Relaxed crystal structures

YAlSiO5 (Pbam), relaxed in r2SCAN:
{"group": "Pbam", "cell": {"a": 7.091, "b": 8.188, "c": 5.505}, "sites": [["Y", "4g", 0.1417, 0.3259, 0], ["Al", "4e", 0, 0, 0.2546], ["Si", "4h", 0.1163, 0.6393, 0.5], ["O", "4f", 0, 0.5, 0.2967], ["O", "4g", 0.1631, 0.051, 0], ["O", "4h", 0.1663, 0.0685, 0.5], ["O", "8i", 0.1032, 0.7803, 0.268]]}
